Relaxed crystal structures

K2LiP (Cmcm), relaxed in r2SCAN+rVV10:
{"group": "Cmcm", "cell": {"a": 9.817, "b": 7.861, "c": 5.802}, "sites": [["K", "8g", 0.1665, 0.3685, 0.25], ["Li", "4a", 0, 0, 0], ["P", "4c", 0, 0.7586, 0.25]]}

K2CdSn (Cmcm), relaxed in r2SCAN+rVV10:
{"group": "Cmcm", "cell": {"a": 10.817, "b": 8.522, "c": 6.385}, "sites": [["K", "8g", 0.1722, 0.357, 0.25], ["Cd", "4a", 0, 0, 0], ["Sn", "4c", 0, 0.7342, 0.25]]}

Cs2KSb (F-43m), relaxed in r2SCAN+rVV10:
{"group": "F-43m", "cell": {"a": 8.842}, "sites": [["Sb", "4a", 0, 0, 0], ["Cs", "4b", 0.5, 0.5, 0.5], ["K", "4c", 0.25, 0.25, 0.25], ["Cs", "4d", 0.75, 0.75, 0.75]]}

K2ZnSn (Cmcm), relaxed in r2SCAN+rVV10:
{"group": "Cmcm", "cell": {"a": 10.774, "b": 8.161, "c": 6.291}, "sites": [["K", "8g", 0.1696, 0.3522, 0.25], ["Zn", "4a", 0, 0, 0], ["Sn", "4c", 0, 0.7496, 0.25]]}

K3AuCd2Sn2 (C2/m), relaxed in r2SCAN+rVV10:
{"group": "C2/m", "cell": {"a": 10.821, "b": 6.18, "c": 8.506, "beta": 115.01}, "sites": [["K", "2d", 0, 0.5, 0.5], ["K", "4i", 0.0831, 0, 0.2621], ["Au", "2b", 0, 0.5, 0], ["Cd", "4e", 0.25, 0.25, 0], ["Sn", "4i", 0.7538, 0, 0.2766]]}

K2ZnPb (Cmcm), relaxed in r2SCAN+rVV10:
{"group": "Cmcm", "cell": {"a": 10.863, "b": 8.204, "c": 6.347}, "sites": [["K", "8g", 0.1707, 0.3495, 0.25], ["Zn", "4a", 0, 0, 0], ["Pb", "4c", 0, 0.7414, 0.25]]}

K2MgPb (Cmcm), relaxed in r2SCAN+rVV10:
{"group": "Cmcm", "cell": {"a": 11.012, "b": 8.742, "c": 6.49}, "sites": [["K", "8g", 0.1717, 0.3625, 0.25], ["Mg", "4a", 0, 0, 0], ["Pb", "4c", 0, 0.7351, 0.25]]}

K4CdZnPb2 (C2/m), relaxed in r2SCAN+rVV10:
{"group": "C2/m", "cell": {"a": 8.424, "b": 10.883, "c": 6.362, "beta": 88.7}, "sites": [["K", "8j", 0.3538, 0.1728, 0.2505], ["Zn", "2a", 0, 0, 0], ["Cd", "2c", 0, 0, 0.5], ["Pb", "4i", 0.7343, 0, 0.2369]]}

KNaZnPb (P21/m), relaxed in r2SCAN+rVV10:
{"group": "P2_1/m", "cell": {"a": 6.123, "b": 5.776, "c": 7.179, "beta": 105.04}, "sites": [["K", "2e", 0.5671, 0.25, 0.1829], ["Na", "2e", 0.1874, 0.25, 0.5018], ["Zn", "2a", 0, 0, 0], ["Pb", "2e", 0.761, 0.25, 0.7078]]}

RbKZnPb (P21/m), relaxed in r2SCAN+rVV10:
{"group": "P2_1/m", "cell": {"a": 7.236, "b": 6.457, "c": 6.663, "beta": 107.19}, "sites": [["K", "2e", 0.4997, 0.25, 0.1894], ["Rb", "2e", 0.1723, 0.25, 0.5397], ["Zn", "2a", 0, 0, 0], ["Pb", "2e", 0.7335, 0.25, 0.7647]]}

CsKCdPb (P21/m), relaxed in r2SCAN+rVV10:
{"group": "P2_1/m", "cell": {"a": 7.721, "b": 6.569, "c": 6.848, "beta": 106.88}, "sites": [["K", "2e", 0.5015, 0.25, 0.1964], ["Cs", "2e", 0.1778, 0.25, 0.5543], ["Cd", "2a", 0, 0, 0], ["Pb", "2e", 0.7147, 0.25, 0.7685]]}

CsKCdPb (P21/m), relaxed in r2SCAN:
{"group": "P2_1/m", "cell": {"a": 7.777, "b": 6.675, "c": 6.953, "beta": 106.93}, "sites": [["K", "2e", 0.5007, 0.25, 0.1944], ["Cs", "2e", 0.1784, 0.25, 0.5524], ["Cd", "2a", 0, 0, 0], ["Pb", "2e", 0.7178, 0.25, 0.7706]]}
